Relaxed structures from a DFT study of the etch step (*Si)2GeF2 + HF(g) → (*Si)GeF3 + *SiH (HF breaking the Ge-Si back bond; once the site has reacted with 1 F2; Ge in place of the reacting Si atom) on Si(100)-(2×1), with one F on each dimer atom

They can include metastable forms and reference structures, such as a clean host or a free molecule. Learned potentials proposed many of the starting structures, and made any amorphous part.

A slab (F11GeH17Si55), relaxed in r2SCAN+rVV10 with the first 32 atoms held:
84
Lattice="10.8715 0 0 0 10.8715 0 0 0 25" pbc="T T F"
H 0.806 0.806 6.004
H 6.24 0.804 6
H 1.912 1.912 6.004
H 7.35 1.914 6
H 3.523 3.523 6.004
H 8.957 3.522 6
H 4.63 4.63 6.004
H 10.068 4.632 6
H 0.804 6.24 6
H 6.241 6.241 6.004
H 1.914 7.35 6
H 7.348 7.348 6.004
H 3.522 8.957 6
H 8.959 8.959 6.004
H 4.632 10.068 6
H 10.066 10.066 6.004
Si 0 0 6.927
Si 5.436 0 6.927
Si 2.718 2.718 6.927
Si 8.154 2.718 6.927
Si 0 5.436 6.927
Si 5.436 5.436 6.927
Si 2.718 8.154 6.927
Si 8.154 8.154 6.927
Si 4.077 1.359 8.286
Si 9.513 1.359 8.286
Si 1.359 4.077 8.286
Si 6.795 4.077 8.286
Si 4.077 6.795 8.286
Si 9.513 6.795 8.286
Si 1.359 9.513 8.286
Si 6.795 9.513 8.286
Si 8.139 0.014 9.646
Si 5.457 2.697 9.644
Si 10.864 2.736 9.637
Si 8.162 5.424 9.639
Si 2.692 5.459 9.645
Si 5.422 8.16 9.637
Si 2.73 10.866 9.64
Si 0.021 8.131 9.652
Si 4.073 4.08 10.927
Si 9.513 9.507 10.944
Si 1.371 1.379 10.954
Si 9.519 4.084 11.032
Si 6.786 6.788 10.954
Si 4.071 9.504 11.028
Si 6.798 1.357 11.067
Si 1.357 6.786 11.087
Si 0.007 0.008 12.261
Si 2.738 2.749 12.295
Si 5.42 5.41 12.28
Si 8.152 8.143 12.279
Si 8.186 2.73 12.426
Si 2.725 8.175 12.445
Si 5.427 10.84 12.42
Si 10.834 5.43 12.463
Si 9.553 1.297 13.723
Si 4.014 1.358 13.695
Si 1.332 3.972 13.735
Si 6.795 4.144 13.7
Si 4.194 6.807 13.711
Si 6.851 9.474 13.725
Si 1.287 9.556 13.725
Si 9.451 6.851 13.767
Si 2.22 0.46 14.936
Si 0.491 2.147 14.945
Si 10.358 8.667 14.949
Si 8.655 10.368 14.928
Si 5.46 2.693 14.955
Ge 2.576 5.587 14.992
Si 7.646 5.947 14.967
Si 5.969 7.687 14.959
F 1.446 6.941 15.134
F 6.431 1.731 15.777
F 4.619 3.53 16.017
F 10.61 5.091 16.125
F 2.635 0.09 16.437
F 0.109 2.52 16.477
F 7.909 5.523 16.487
F 5.549 8.075 16.452
F 10.626 8.43 16.505
F 8.323 10.717 16.453
H 10.612 4.354 16.695
F 2.809 5.292 16.671

A slab (F11GeH17Si55), relaxed in r2SCAN+rVV10 with the first 32 atoms held:
84
Lattice="10.8715 0 0 0 10.8715 0 0 0 25" pbc="T T F"
H 0.806 0.806 6.004
H 6.24 0.804 6
H 1.912 1.912 6.004
H 7.35 1.914 6
H 3.523 3.523 6.004
H 8.957 3.522 6
H 4.63 4.63 6.004
H 10.068 4.632 6
H 0.804 6.24 6
H 6.241 6.241 6.004
H 1.914 7.35 6
H 7.348 7.348 6.004
H 3.522 8.957 6
H 8.959 8.959 6.004
H 4.632 10.068 6
H 10.066 10.066 6.004
Si 0 0 6.927
Si 5.436 0 6.927
Si 2.718 2.718 6.927
Si 8.154 2.718 6.927
Si 0 5.436 6.927
Si 5.436 5.436 6.927
Si 2.718 8.154 6.927
Si 8.154 8.154 6.927
Si 4.077 1.359 8.286
Si 9.513 1.359 8.286
Si 1.359 4.077 8.286
Si 6.795 4.077 8.286
Si 4.077 6.795 8.286
Si 9.513 6.795 8.286
Si 1.359 9.513 8.286
Si 6.795 9.513 8.286
Si 8.14 0.015 9.646
Si 5.457 2.697 9.645
Si 10.865 2.732 9.637
Si 8.159 5.424 9.64
Si 2.695 5.461 9.645
Si 5.418 8.161 9.638
Si 2.73 10.863 9.639
Si 0.023 8.132 9.652
Si 4.073 4.08 10.927
Si 9.517 9.512 10.944
Si 1.365 1.367 10.954
Si 9.521 4.083 11.028
Si 6.774 6.783 10.954
Si 4.07 9.506 11.033
Si 6.796 1.355 11.067
Si 1.368 6.797 11.087
Si 0.01 0.001 12.279
Si 2.743 2.733 12.28
Si 5.404 5.416 12.295
Si 8.144 8.146 12.261
Si 8.186 2.727 12.42
Si 10.85 5.428 12.444
Si 5.424 10.84 12.426
Si 2.724 8.192 12.464
Si 9.552 1.302 13.725
Si 4.01 1.36 13.7
Si 1.346 3.96 13.711
Si 6.797 4.141 13.694
Si 4.181 6.822 13.737
Si 9.469 6.867 13.725
Si 6.857 9.472 13.724
Si 1.303 9.575 13.768
Si 7.695 5.934 14.937
Si 6.007 7.663 14.947
Si 10.358 8.668 14.949
Si 8.657 10.372 14.928
Si 2.208 0.509 14.967
Si 0.467 2.186 14.959
Si 5.462 2.695 14.955
Ge 2.565 5.576 14.993
F 1.211 6.707 15.133
F 6.423 1.723 15.777
F 4.626 3.536 16.017
F 3.062 8.419 16.124
F 8.062 5.521 16.439
F 2.631 0.245 16.487
F 0.078 2.607 16.452
F 5.637 8.04 16.48
F 10.595 8.4 16.505
F 8.309 10.703 16.454
F 2.854 5.34 16.672
H 3.79 8.415 16.704

A slab (F11GeH17Si55), relaxed in r2SCAN+rVV10 with the first 32 atoms held:
84
Lattice="10.8715 0 0 0 10.8715 0 0 0 25" pbc="T T F"
H 0.806 0.806 6.004
H 6.24 0.804 6
H 1.912 1.912 6.004
H 7.35 1.914 6
H 3.523 3.523 6.004
H 8.958 3.522 6
H 4.63 4.63 6.004
H 10.068 4.632 6
H 0.804 6.24 6
H 6.241 6.241 6.004
H 7.348 7.348 6.004
H 1.914 7.35 6
H 3.522 8.958 6
H 8.959 8.959 6.004
H 4.632 10.068 6
H 10.066 10.066 6.004
Si 0 0 6.927
Si 5.436 0 6.927
Si 2.718 2.718 6.927
Si 8.154 2.718 6.927
Si 0 5.436 6.927
Si 5.436 5.436 6.927
Si 2.718 8.154 6.927
Si 8.154 8.154 6.927
Si 4.077 1.359 8.286
Si 9.513 1.359 8.286
Si 1.359 4.077 8.286
Si 6.795 4.077 8.286
Si 4.077 6.795 8.286
Si 9.513 6.795 8.286
Si 1.359 9.513 8.286
Si 6.795 9.513 8.286
Si 8.136 0.016 9.645
Si 5.453 2.694 9.641
Si 10.869 2.733 9.645
Si 8.173 5.418 9.622
Si 2.693 5.456 9.644
Si 0.019 8.13 9.646
Si 5.418 8.168 9.637
Si 2.727 0.002 9.66
Si 4.098 4.1 10.926
Si 6.828 6.808 10.915
Si 9.527 9.52 10.936
Si 1.385 1.412 10.996
Si 9.497 4.065 11.028
Si 4.054 9.489 11.049
Si 6.781 1.347 11.066
Si 1.344 6.776 11.077
Si 5.483 5.44 12.226
Si 0.016 0.004 12.271
Si 2.79 2.791 12.343
Si 8.167 8.157 12.269
Si 8.16 2.712 12.429
Si 10.801 5.43 12.442
Si 5.41 10.837 12.432
Si 2.703 8.135 12.459
Si 9.493 1.241 13.711
Si 4.015 1.356 13.738
Si 1.244 3.932 13.717
Si 6.779 4.143 13.694
Si 4.191 6.749 13.658
Si 6.813 9.432 13.717
Si 1.282 9.532 13.738
Si 9.433 6.845 13.767
H 3.554 5.648 14.427
Si 2.191 0.451 14.939
Si 0.411 2.091 14.924
Si 5.924 7.641 14.943
Si 8.6 10.327 14.928
Si 5.412 2.752 14.993
Si 7.632 5.933 14.97
Si 10.337 8.66 14.956
F 1.809 6.998 15.437
Ge 1.484 5.296 15.667
F 6.376 1.843 15.876
F 4.525 3.63 15.979
F 10.69 5.416 16.14
F 2.591 0.103 16.446
F 0.104 2.532 16.433
F 5.506 8.053 16.429
F 8.268 10.695 16.446
F 7.927 5.519 16.481
F 10.621 8.406 16.505
F 2.334 4.924 17.095
